Relaxed structures: Pna21 MgSiN2(010) on Pnnm FeAs2(010)

3 cells of MgSiN2(010) on 5 of FeAs2(010), with [100] along [100]; the film is strained by −0.4% and −4.0% in the plane and +2.0% along its normal. The learned potential PET-MAD placed the film on the substrate, for up to three pairs of terminations. DFT then relaxed up to 6 Å on each side of the interface, with the rest of the substrate held and the rest of the film rigid, and the same atoms of each slab alone.

The interface (80 As, 40 Fe, 36 Mg, 72 N and 36 Si atoms), relaxed in r2SCAN+rVV10:
264
Lattice="0 5.2411 0 -14.3178 0 0 0 0 56" pbc="T T F"
As -14.315 4.291 6.883
As -11.451 4.291 6.883
As -8.588 4.291 6.883
As -5.724 4.291 6.883
As -2.861 4.291 6.883
Fe -12.887 2.688 7.841
Fe -10.023 2.688 7.841
Fe -7.16 2.688 7.841
Fe -4.296 2.688 7.841
Fe -1.433 2.688 7.841
As -14.313 0.962 8.525
As -11.449 0.962 8.525
As -8.586 0.962 8.525
As -5.722 0.962 8.525
As -2.859 0.962 8.525
As -12.884 3.563 9.913
As -10.021 3.563 9.913
As -7.157 3.563 9.913
As -4.294 3.563 9.913
As -1.43 3.563 9.913
Fe -14.315 0.005 10.702
Fe -11.451 0.005 10.702
Fe -8.588 0.005 10.702
Fe -5.724 0.005 10.702
Fe -2.861 0.005 10.702
As -12.884 1.667 11.518
As -10.02 1.667 11.518
As -7.157 1.667 11.518
As -4.293 1.667 11.518
As -1.43 1.667 11.518
As -11.454 4.306 12.838
As -8.591 4.306 12.838
As -5.727 4.306 12.838
As -2.864 4.306 12.838
As 0 4.306 12.838
Fe -12.886 2.621 13.656
Fe -10.022 2.621 13.656
Fe -7.159 2.621 13.656
Fe -4.295 2.621 13.656
Fe -1.432 2.621 13.656
As -11.454 0.936 14.475
As -8.591 0.936 14.475
As -5.727 0.936 14.475
As -2.864 0.936 14.475
As 0 0.936 14.475
As -12.886 3.556 15.815
As -10.022 3.556 15.815
As -7.159 3.556 15.815
As -4.295 3.556 15.815
As -1.432 3.556 15.815
Fe -11.454 0 16.633
Fe -8.591 0 16.633
Fe -5.727 0 16.633
Fe -2.864 0 16.633
Fe 0 0 16.633
As -12.886 1.685 17.451
As -10.022 1.685 17.451
As -7.159 1.685 17.451
As -4.295 1.685 17.451
As -1.432 1.685 17.451
As -11.454 4.306 18.791
As -8.591 4.306 18.791
As -5.727 4.306 18.791
As -2.864 4.306 18.791
As 0 4.306 18.791
Fe -12.886 2.621 19.609
Fe -10.022 2.621 19.609
Fe -7.159 2.621 19.609
Fe -4.295 2.621 19.609
Fe -1.432 2.621 19.609
As -11.454 0.936 20.427
As -8.591 0.936 20.427
As -5.727 0.936 20.427
As -2.864 0.936 20.427
As 0 0.936 20.427
As -12.886 3.556 21.767
As -10.022 3.556 21.767
As -7.159 3.556 21.767
As -4.295 3.556 21.767
As -1.432 3.556 21.767
Fe -11.454 0 22.585
Fe -8.591 0 22.585
Fe -5.727 0 22.585
Fe -2.864 0 22.585
Fe 0 0 22.585
As -12.886 1.685 23.403
As -10.022 1.685 23.403
As -7.159 1.685 23.403
As -4.295 1.685 23.403
As -1.432 1.685 23.403
As -14.307 4.295 24.708
As -11.453 4.303 24.744
As -8.597 4.268 24.702
As -5.712 4.271 24.722
As -2.861 4.298 24.756
Fe -7.165 2.604 25.515
Fe -1.421 2.636 25.543
Fe -12.855 2.631 25.559
Fe -10.027 2.614 25.583
Fe -4.297 2.605 25.611
As -8.615 0.911 26.313
As -14.287 0.956 26.309
As -11.45 0.934 26.396
As -5.742 0.902 26.355
As -2.826 0.926 26.415
As -7.181 3.579 27.546
As -12.886 3.628 27.713
As -10.016 3.624 27.713
As -1.347 3.624 27.653
As -4.31 3.688 27.846
Fe -14.206 0.157 28.415
Fe -8.55 0.003 28.51
Fe -6.041 5.239 28.543
Fe -11.41 0.011 28.612
Fe -2.622 5.21 28.635
As -4.369 1.513 29.075
As -7.223 1.774 29.08
As -9.929 1.663 29.194
As -1.412 1.718 29.186
As -12.795 1.742 29.306
N -7.256 4.567 30.543
N -2.374 4.533 30.663
N -11.74 4.577 30.803
Mg -4.389 4.631 30.826
Mg -9.487 4.582 30.878
N -9.969 2.484 31.005
Si -6.768 2.973 30.976
Mg -13.874 4.848 30.951
N -5.072 2.724 31.12
Si -11.698 2.918 31.101
Si -1.799 3.009 31.093
N -0.15 3.006 31.427
Mg -6.881 0.281 32.428
N -2.638 2.221 32.375
N -7.485 2.258 32.354
Mg -2.036 0.28 32.482
Mg -11.604 0.296 32.614
Si -9.169 2.027 32.557
Si -4.345 2.084 32.554
N -12.167 2.233 32.569
N -4.783 0.392 32.723
N -9.513 0.347 32.761
N -14.293 0.478 32.843
Si -13.883 2.171 32.756
N -9.551 3.006 33.964
N -4.758 3.019 33.988
Mg -6.829 2.884 34.22
N -14.314 3.069 34.169
Si -9.108 4.698 34.2
Si -4.356 4.728 34.173
Mg -11.597 2.944 34.333
Mg -2.074 2.9 34.251
Si -13.909 4.761 34.263
N -7.407 4.847 34.389
N -12.196 4.867 34.445
N -2.647 4.867 34.393
N -5.031 0.092 35.649
N -9.798 0.078 35.658
N -0.267 0.135 35.709
Mg -9.22 2.041 35.847
Mg -4.452 2.055 35.844
Si -11.508 0.229 35.883
Si -6.737 0.216 35.86
Si -1.977 0.229 35.869
Mg -13.999 2.056 35.901
N -11.918 1.92 36.076
N -7.145 1.92 36.076
N -2.373 1.92 36.076
N -11.918 4.541 37.313
N -7.146 4.541 37.313
N -2.373 4.541 37.313
Si -11.518 2.845 37.51
Si -6.745 2.845 37.51
Si -1.973 2.845 37.51
Mg -13.996 4.676 37.528
Mg -9.224 4.676 37.528
Mg -4.451 4.676 37.528
N -9.813 2.724 37.712
N -5.041 2.724 37.712
N -0.268 2.724 37.712
N -12.199 2.229 38.963
N -7.426 2.229 38.963
N -2.654 2.229 38.963
Mg -11.611 0.275 39.146
Mg -6.839 0.275 39.146
Mg -2.066 0.275 39.146
Si -13.903 2.108 39.165
Si -9.131 2.108 39.165
Si -4.358 2.108 39.165
N -14.303 0.41 39.362
N -9.53 0.41 39.362
N -4.757 0.41 39.362
N -14.305 3.032 40.599
N -9.532 3.032 40.599
N -4.76 3.032 40.599
Mg -11.611 2.896 40.817
Mg -6.839 2.896 40.817
Mg -2.066 2.896 40.817
Si -13.903 4.729 40.797
Si -9.13 4.729 40.797
Si -4.358 4.729 40.797
N -12.2 4.85 40.999
N -7.427 4.85 40.999
N -2.655 4.85 40.999
N -9.813 0.104 42.249
N -5.041 0.104 42.249
N -0.268 0.104 42.249
Mg -13.997 2.056 42.433
Mg -9.224 2.056 42.433
Mg -4.452 2.056 42.433
Si -11.518 0.224 42.452
Si -6.745 0.224 42.452
Si -1.973 0.224 42.452
N -11.918 1.92 42.65
N -7.145 1.92 42.65
N -2.373 1.92 42.65
N -11.918 4.541 43.886
N -7.146 4.541 43.886
N -2.373 4.541 43.886
Si -11.518 2.845 44.083
Si -6.745 2.845 44.083
Si -1.973 2.845 44.083
Mg -13.996 4.676 44.102
Mg -9.224 4.676 44.102
Mg -4.451 4.676 44.102
N -9.81 2.725 44.286
N -5.037 2.725 44.286
N -0.265 2.725 44.286
N -12.195 2.238 45.539
N -7.423 2.238 45.539
N -2.65 2.238 45.539
Mg -11.616 0.287 45.672
Mg -6.844 0.287 45.672
Mg -2.071 0.287 45.672
Si -13.901 2.113 45.745
Si -9.128 2.113 45.745
Si -4.356 2.113 45.745
N -14.312 0.415 45.931
N -9.539 0.415 45.931
N -4.767 0.415 45.931
N -14.298 3.032 47.179
N -9.525 3.032 47.179
N -4.753 3.032 47.179
Mg -11.603 2.935 47.413
Mg -6.831 2.935 47.413
Mg -2.058 2.935 47.413
Si -13.918 4.722 47.365
Si -9.145 4.722 47.365
Si -4.373 4.722 47.365
N -12.209 4.838 47.526
N -7.436 4.838 47.526
N -2.663 4.838 47.526
Si -11.422 0.495 48.701
Si -6.649 0.495 48.701
Si -1.877 0.495 48.701
N -9.811 0.098 48.821
N -5.038 0.098 48.821
N -0.265 0.098 48.821
Mg -13.965 2.068 49.081
Mg -9.192 2.068 49.081
Mg -4.419 2.068 49.081
N -11.912 1.971 49.201
N -7.14 1.971 49.201
N -2.367 1.971 49.201

The strained slab of Pna21 MgSiN2(010) alone (36 Mg, 72 N and 36 Si atoms), relaxed in r2SCAN+rVV10:
144
Lattice="0 5.2411 0 -14.3178 0 0 0 0 32" pbc="T T F"
N -11.877 4.574 6.768
N -7.104 4.574 6.768
N -2.331 4.574 6.768
Mg -13.929 4.671 6.894
Mg -9.156 4.671 6.894
Mg -4.384 4.671 6.893
N -9.774 2.702 7.151
N -5.001 2.702 7.152
N -0.228 2.702 7.151
Si -11.385 3.094 7.265
Si -6.612 3.094 7.265
Si -1.84 3.094 7.265
N -12.172 2.196 8.445
N -7.399 2.196 8.445
N -2.626 2.196 8.445
Mg -11.569 0.291 8.556
Mg -6.796 0.291 8.556
Mg -2.023 0.291 8.556
Si -13.884 2.079 8.606
Si -9.112 2.078 8.606
Si -4.339 2.078 8.606
N -14.268 0.388 8.793
N -9.495 0.388 8.793
N -4.723 0.388 8.793
N -14.28 3.011 10.045
N -9.507 3.011 10.045
N -4.735 3.011 10.045
Si -13.866 4.71 10.228
Si -9.093 4.71 10.228
Si -4.321 4.71 10.228
Mg -11.584 2.886 10.299
Mg -6.812 2.886 10.299
Mg -2.039 2.886 10.299
N -12.158 4.837 10.433
N -7.385 4.837 10.433
N -2.613 4.837 10.433
N -9.773 0.08 11.69
N -5 0.08 11.69
N -0.228 0.08 11.69
Si -11.481 0.202 11.893
Si -6.709 0.202 11.893
Si -1.936 0.202 11.893
Mg -13.97 2.033 11.876
Mg -9.197 2.033 11.876
Mg -4.424 2.033 11.876
N -11.887 1.899 12.095
N -7.115 1.899 12.095
N -2.342 1.899 12.095
N -11.888 4.519 13.332
N -7.115 4.519 13.332
N -2.342 4.519 13.332
Si -11.487 2.823 13.528
Si -6.715 2.823 13.528
Si -1.942 2.823 13.528
Mg -13.966 4.654 13.547
Mg -9.193 4.654 13.547
Mg -4.42 4.654 13.547
N -9.783 2.702 13.731
N -5.01 2.702 13.731
N -0.237 2.702 13.731
N -12.168 2.207 14.982
N -7.396 2.207 14.982
N -2.623 2.207 14.982
Mg -11.581 0.253 15.164
Mg -6.808 0.253 15.164
Mg -2.036 0.253 15.164
Si -13.873 2.086 15.184
Si -9.1 2.086 15.184
Si -4.328 2.086 15.184
N -14.272 0.389 15.381
N -9.499 0.389 15.381
N -4.727 0.389 15.381
N -14.274 3.01 16.618
N -9.501 3.01 16.618
N -4.729 3.01 16.618
Mg -11.581 2.874 16.835
Mg -6.808 2.874 16.835
Mg -2.036 2.874 16.835
Si -13.872 4.707 16.815
Si -9.1 4.707 16.815
Si -4.327 4.707 16.815
N -12.169 4.828 17.018
N -7.396 4.828 17.018
N -2.624 4.828 17.018
N -9.783 0.082 18.268
N -5.01 0.082 18.268
N -0.237 0.082 18.268
Si -11.487 0.202 18.471
Si -6.715 0.202 18.471
Si -1.942 0.202 18.471
Mg -13.966 2.034 18.451
Mg -9.194 2.034 18.451
Mg -4.421 2.034 18.451
N -11.887 1.899 18.668
N -7.115 1.899 18.668
N -2.342 1.899 18.668
N -11.888 4.519 19.905
N -7.115 4.519 19.905
N -2.342 4.519 19.905
Si -11.487 2.823 20.102
Si -6.715 2.823 20.102
Si -1.942 2.823 20.102
Mg -13.966 4.654 20.121
Mg -9.193 4.654 20.121
Mg -4.42 4.654 20.121
N -9.779 2.703 20.305
N -5.007 2.703 20.305
N -0.234 2.703 20.305
N -12.165 2.216 21.558
N -7.392 2.216 21.558
N -2.62 2.216 21.558
Mg -11.586 0.265 21.691
Mg -6.813 0.265 21.691
Mg -2.041 0.265 21.691
Si -13.87 2.091 21.763
Si -9.098 2.091 21.763
Si -4.325 2.091 21.763
N -14.281 0.393 21.949
N -9.509 0.393 21.949
N -4.736 0.393 21.949
N -14.267 3.01 23.198
N -9.495 3.01 23.198
N -4.722 3.01 23.198
Mg -11.573 2.913 23.431
Mg -6.8 2.913 23.431
Mg -2.028 2.913 23.431
Si -13.887 4.7 23.384
Si -9.115 4.7 23.384
Si -4.342 4.7 23.384
N -12.178 4.816 23.544
N -7.405 4.816 23.544
N -2.633 4.816 23.544
Si -11.391 0.473 24.719
Si -6.619 0.473 24.719
Si -1.846 0.473 24.719
N -9.78 0.076 24.84
N -5.008 0.076 24.84
N -0.235 0.076 24.84
Mg -13.934 2.046 25.1
Mg -9.161 2.046 25.1
Mg -4.389 2.046 25.1
N -11.882 1.949 25.22
N -7.109 1.949 25.22
N -2.336 1.949 25.22

The interface (80 As, 40 Fe, 36 Mg, 72 N and 36 Si atoms), relaxed in r2SCAN+rVV10:
264
Lattice="0 5.2411 0 -14.3178 0 0 0 0 56" pbc="T T F"
As -14.315 4.291 6.773
As -11.451 4.291 6.773
As -8.588 4.291 6.773
As -5.724 4.291 6.773
As -2.861 4.291 6.773
Fe -12.887 2.688 7.731
Fe -10.023 2.688 7.731
Fe -7.16 2.688 7.731
Fe -4.296 2.688 7.731
Fe -1.433 2.688 7.731
As -14.313 0.962 8.415
As -11.449 0.962 8.415
As -8.586 0.962 8.415
As -5.722 0.962 8.415
As -2.859 0.962 8.415
As -12.884 3.563 9.803
As -10.021 3.563 9.803
As -7.157 3.563 9.803
As -4.294 3.563 9.803
As -1.43 3.563 9.803
Fe -14.315 0.005 10.591
Fe -11.451 0.005 10.591
Fe -8.588 0.005 10.591
Fe -5.724 0.005 10.591
Fe -2.861 0.005 10.591
As -12.884 1.667 11.408
As -10.02 1.667 11.408
As -7.157 1.667 11.408
As -4.293 1.667 11.408
As -1.43 1.667 11.408
As -11.454 4.306 12.728
As -8.591 4.306 12.728
As -5.727 4.306 12.728
As -2.864 4.306 12.728
As 0 4.306 12.728
Fe -12.886 2.621 13.546
Fe -10.022 2.621 13.546
Fe -7.159 2.621 13.546
Fe -4.295 2.621 13.546
Fe -1.432 2.621 13.546
As -11.454 0.936 14.364
As -8.591 0.936 14.364
As -5.727 0.936 14.364
As -2.864 0.936 14.364
As 0 0.936 14.364
As -12.886 3.556 15.704
As -10.022 3.556 15.704
As -7.159 3.556 15.704
As -4.295 3.556 15.704
As -1.432 3.556 15.704
Fe -11.454 0 16.522
Fe -8.591 0 16.522
Fe -5.727 0 16.522
Fe -2.864 0 16.522
Fe 0 0 16.522
As -12.886 1.685 17.34
As -10.022 1.685 17.34
As -7.159 1.685 17.34
As -4.295 1.685 17.34
As -1.432 1.685 17.34
As -11.454 4.306 18.68
As -8.591 4.306 18.68
As -5.727 4.306 18.68
As -2.864 4.306 18.68
As 0 4.306 18.68
Fe -12.886 2.621 19.498
Fe -10.022 2.621 19.498
Fe -7.159 2.621 19.498
Fe -4.295 2.621 19.498
Fe -1.432 2.621 19.498
As -11.454 0.936 20.316
As -8.591 0.936 20.316
As -5.727 0.936 20.316
As -2.864 0.936 20.316
As 0 0.936 20.316
As -12.886 3.556 21.656
As -10.022 3.556 21.656
As -7.159 3.556 21.656
As -4.295 3.556 21.656
As -1.432 3.556 21.656
Fe -11.454 0 22.474
Fe -8.591 0 22.474
Fe -5.727 0 22.474
Fe -2.864 0 22.474
Fe 0 0 22.474
As -12.886 1.685 23.292
As -10.022 1.685 23.292
As -7.159 1.685 23.292
As -4.295 1.685 23.292
As -1.432 1.685 23.292
As -11.438 4.313 24.644
As -8.601 4.298 24.649
As -5.736 4.277 24.59
As -2.862 4.277 24.599
As -0.002 4.292 24.608
Fe -7.162 2.617 25.445
Fe -4.298 2.614 25.425
Fe -1.435 2.611 25.44
Fe -12.88 2.652 25.447
Fe -10.019 2.619 25.5
As -5.731 0.922 26.181
As -2.862 0.925 26.191
As -0.009 0.944 26.216
As -8.594 0.936 26.295
As -11.442 0.964 26.285
As -4.291 3.57 27.548
As -7.124 3.602 27.565
As -1.452 3.581 27.566
As -12.879 3.691 27.576
As -10.034 3.629 27.752
Fe -5.648 0.024 28.277
Fe -2.871 0.021 28.281
Fe -0.13 0.048 28.323
Fe -11.471 0.144 28.409
Fe -8.477 5.227 28.396
As -7.036 1.632 29.05
As -4.289 1.601 29.129
As -1.529 1.644 29.147
As -13.048 1.68 29.058
As -10.112 1.795 29.606
N -6.843 2.367 30.747
N -1.846 2.432 30.815
Mg -6.131 4.374 30.911
Mg -1.174 4.396 30.944
Mg -10.759 4.558 31.018
N -11.205 2.586 31.05
Si -12.918 2.626 31.194
Si -8.49 2.629 31.229
Si -3.56 2.578 31.165
N -13.489 4.224 31.325
N -4.069 4.178 31.328
N -8.735 4.317 31.316
N -13.475 1.626 32.501
N -3.982 1.588 32.507
N -8.716 1.654 32.638
Mg -1.224 1.75 32.69
Mg -6.079 1.764 32.657
Si -3.567 5.13 32.68
Si -13.072 5.171 32.707
Si -8.311 5.188 32.744
N -1.843 5.029 32.838
Mg -10.776 1.787 32.858
N -6.6 5.035 32.88
N -11.369 5.093 32.934
N -13.779 4.589 34.167
N -8.991 4.565 34.197
N -4.207 4.564 34.175
Mg -3.661 2.595 34.336
Si -5.915 4.446 34.349
Si -1.17 4.446 34.33
Mg -13.215 2.629 34.351
Mg -8.375 2.645 34.404
Si -10.703 4.458 34.382
N -6.313 2.744 34.545
N -1.564 2.74 34.534
N -11.144 2.781 34.605
N -11.115 0.145 35.809
N -6.337 0.13 35.786
N -1.577 0.13 35.774
Mg -13.193 0 36.016
Mg -8.412 0.008 36.03
Si -10.713 1.835 36.006
Si -5.931 1.826 35.991
Si -1.167 1.826 35.987
Mg -3.645 5.237 36.018
N -13.776 1.951 36.201
N -9.004 1.951 36.201
N -4.231 1.951 36.201
N -11.389 2.446 37.452
N -6.617 2.446 37.452
N -1.844 2.446 37.452
Mg -10.802 4.4 37.634
Mg -6.029 4.4 37.634
Mg -1.257 4.4 37.634
Si -13.094 2.567 37.654
Si -8.321 2.567 37.654
Si -3.549 2.567 37.654
N -13.493 4.264 37.85
N -8.721 4.264 37.85
N -3.948 4.264 37.85
N -13.495 1.643 39.088
N -8.723 1.643 39.088
N -3.95 1.643 39.088
Mg -10.802 1.779 39.305
Mg -6.029 1.779 39.305
Mg -1.257 1.779 39.305
Si -13.094 5.188 39.285
Si -8.321 5.188 39.285
Si -3.548 5.188 39.285
N -11.39 5.066 39.488
N -6.618 5.066 39.488
N -1.845 5.066 39.488
N -13.776 4.571 40.738
N -9.004 4.571 40.738
N -4.231 4.571 40.738
Mg -13.187 2.618 40.921
Mg -8.415 2.618 40.921
Mg -3.642 2.618 40.921
Si -10.708 4.451 40.941
Si -5.936 4.451 40.941
Si -1.163 4.451 40.941
N -11.109 2.754 41.138
N -6.336 2.754 41.138
N -1.563 2.754 41.138
N -11.109 0.134 42.375
N -6.336 0.134 42.375
N -1.563 0.134 42.375
Si -10.708 1.83 42.572
Si -5.936 1.83 42.572
Si -1.163 1.83 42.572
Mg -13.187 5.24 42.59
Mg -8.414 5.24 42.59
Mg -3.642 5.24 42.59
N -13.776 1.951 42.774
N -9.004 1.951 42.774
N -4.231 1.951 42.774
N -11.389 2.446 44.025
N -6.617 2.446 44.025
N -1.844 2.446 44.025
Si -13.094 2.567 44.228
Si -8.321 2.567 44.228
Si -3.549 2.567 44.228
Mg -10.802 4.4 44.208
Mg -6.029 4.4 44.208
Mg -1.257 4.4 44.208
N -13.497 4.26 44.43
N -8.725 4.26 44.43
N -3.952 4.26 44.43
N -13.492 1.642 45.665
N -8.72 1.642 45.665
N -3.947 1.642 45.665
Mg -10.801 1.773 45.847
Mg -6.029 1.773 45.847
Mg -1.256 1.773 45.847
Si -13.09 5.186 45.863
Si -8.317 5.186 45.863
Si -3.544 5.186 45.863
N -11.38 5.057 46.049
N -6.608 5.057 46.049
N -1.835 5.057 46.049
N -13.767 4.572 47.324
N -8.994 4.572 47.324
N -4.222 4.572 47.324
Mg -13.158 2.63 47.527
Mg -8.385 2.63 47.527
Mg -3.613 2.63 47.527
Si -10.7 4.452 47.511
Si -5.928 4.452 47.511
Si -1.155 4.452 47.511
N -11.128 2.762 47.687
N -6.355 2.762 47.687
N -1.582 2.762 47.687
N -11.152 0.129 48.912
N -6.38 0.129 48.912
N -1.607 0.129 48.912
Si -10.512 1.689 48.861
Si -5.739 1.689 48.861
Si -0.967 1.689 48.861
Mg -13.165 0.027 49.213
Mg -8.392 0.027 49.213
Mg -3.62 0.027 49.213
N -13.758 1.962 49.371
N -8.986 1.962 49.371
N -4.213 1.962 49.371

The strained slab of Pna21 MgSiN2(010) alone (36 Mg, 72 N and 36 Si atoms), relaxed in r2SCAN+rVV10:
144
Lattice="0 5.2411 0 -14.3178 0 0 0 0 32" pbc="T T F"
N -11.382 2.47 6.725
N -6.609 2.47 6.725
N -1.837 2.47 6.725
Mg -10.781 4.402 6.892
Mg -6.008 4.402 6.892
Mg -1.236 4.402 6.892
Si -12.91 2.738 7.236
Si -8.137 2.738 7.236
Si -3.365 2.738 7.236
N -13.547 4.302 7.197
N -8.774 4.302 7.197
N -4.002 4.302 7.197
N -13.522 1.668 8.421
N -8.749 1.668 8.421
N -3.976 1.668 8.421
Mg -10.782 1.798 8.568
Mg -6.009 1.798 8.568
Mg -1.236 1.798 8.568
Si -13.093 5.217 8.598
Si -8.321 5.217 8.598
Si -3.548 5.217 8.598
N -11.386 5.096 8.782
N -6.614 5.096 8.782
N -1.841 5.096 8.782
N -13.772 4.612 10.063
N -9 4.612 10.063
N -4.227 4.612 10.063
Si -10.711 4.481 10.244
Si -5.939 4.481 10.244
Si -1.166 4.481 10.244
Mg -13.197 2.657 10.26
Mg -8.424 2.657 10.26
Mg -3.652 2.657 10.26
N -11.116 2.781 10.439
N -6.343 2.781 10.439
N -1.571 2.781 10.44
N -11.123 0.162 11.682
N -6.351 0.162 11.682
N -1.578 0.162 11.682
Mg -13.197 0.031 11.911
Mg -8.424 0.031 11.911
Mg -3.652 0.031 11.911
Si -10.719 1.858 11.878
Si -5.946 1.858 11.878
Si -1.174 1.858 11.878
N -13.784 1.98 12.087
N -9.012 1.98 12.087
N -4.239 1.98 12.087
N -11.397 2.474 13.338
N -6.625 2.474 13.338
N -1.852 2.474 13.338
Si -13.102 2.596 13.54
Si -8.329 2.596 13.54
Si -3.557 2.596 13.54
Mg -10.81 4.429 13.52
Mg -6.037 4.429 13.52
Mg -1.265 4.429 13.52
N -13.501 4.293 13.736
N -8.728 4.293 13.736
N -3.956 4.293 13.736
N -13.503 1.672 14.974
N -8.73 1.672 14.974
N -3.958 1.672 14.974
Mg -10.81 1.807 15.191
Mg -6.037 1.807 15.191
Mg -1.265 1.807 15.191
Si -13.101 5.216 15.171
Si -8.329 5.216 15.171
Si -3.556 5.216 15.171
N -11.398 5.095 15.374
N -6.625 5.095 15.374
N -1.853 5.095 15.374
N -13.784 4.6 16.623
N -9.012 4.6 16.623
N -4.239 4.6 16.623
Mg -13.195 2.647 16.807
Mg -8.423 2.647 16.807
Mg -3.65 2.647 16.807
Si -10.716 4.479 16.827
Si -5.944 4.479 16.827
Si -1.171 4.479 16.827
N -11.116 2.783 17.024
N -6.344 2.783 17.024
N -1.571 2.783 17.024
N -11.117 0.162 18.261
N -6.344 0.162 18.261
N -1.571 0.162 18.261
Mg -13.195 0.027 18.477
Mg -8.422 0.027 18.477
Mg -3.649 0.027 18.477
Si -10.716 1.859 18.458
Si -5.944 1.859 18.458
Si -1.171 1.859 18.458
N -13.784 1.98 18.66
N -9.012 1.98 18.66
N -4.239 1.98 18.66
N -11.397 2.474 19.911
N -6.625 2.474 19.911
N -1.852 2.474 19.911
Si -13.102 2.596 20.113
Si -8.329 2.596 20.113
Si -3.557 2.596 20.113
Mg -10.81 4.429 20.094
Mg -6.037 4.429 20.094
Mg -1.265 4.429 20.094
N -13.505 4.289 20.316
N -8.732 4.289 20.316
N -3.96 4.289 20.316
N -13.5 1.671 21.551
N -8.728 1.671 21.551
N -3.955 1.671 21.551
Mg -10.809 1.802 21.733
Mg -6.036 1.802 21.733
Mg -1.264 1.802 21.733
Si -13.098 5.215 21.749
Si -8.325 5.215 21.749
Si -3.552 5.215 21.749
N -11.388 5.086 21.934
N -6.616 5.086 21.934
N -1.843 5.086 21.934
N -13.775 4.6 23.21
N -9.002 4.6 23.21
N -4.23 4.6 23.21
Mg -13.166 2.659 23.413
Mg -8.393 2.659 23.413
Mg -3.621 2.659 23.413
Si -10.708 4.481 23.396
Si -5.936 4.481 23.396
Si -1.163 4.481 23.396
N -11.136 2.791 23.573
N -6.363 2.791 23.573
N -1.59 2.791 23.573
Si -10.52 1.718 24.747
Si -5.747 1.718 24.747
Si -0.975 1.718 24.747
N -11.16 0.157 24.798
N -6.388 0.157 24.798
N -1.615 0.157 24.798
Mg -13.173 0.055 25.099
Mg -8.4 0.055 25.099
Mg -3.628 0.055 25.099
N -13.766 1.991 25.256
N -8.994 1.991 25.256
N -4.221 1.991 25.256
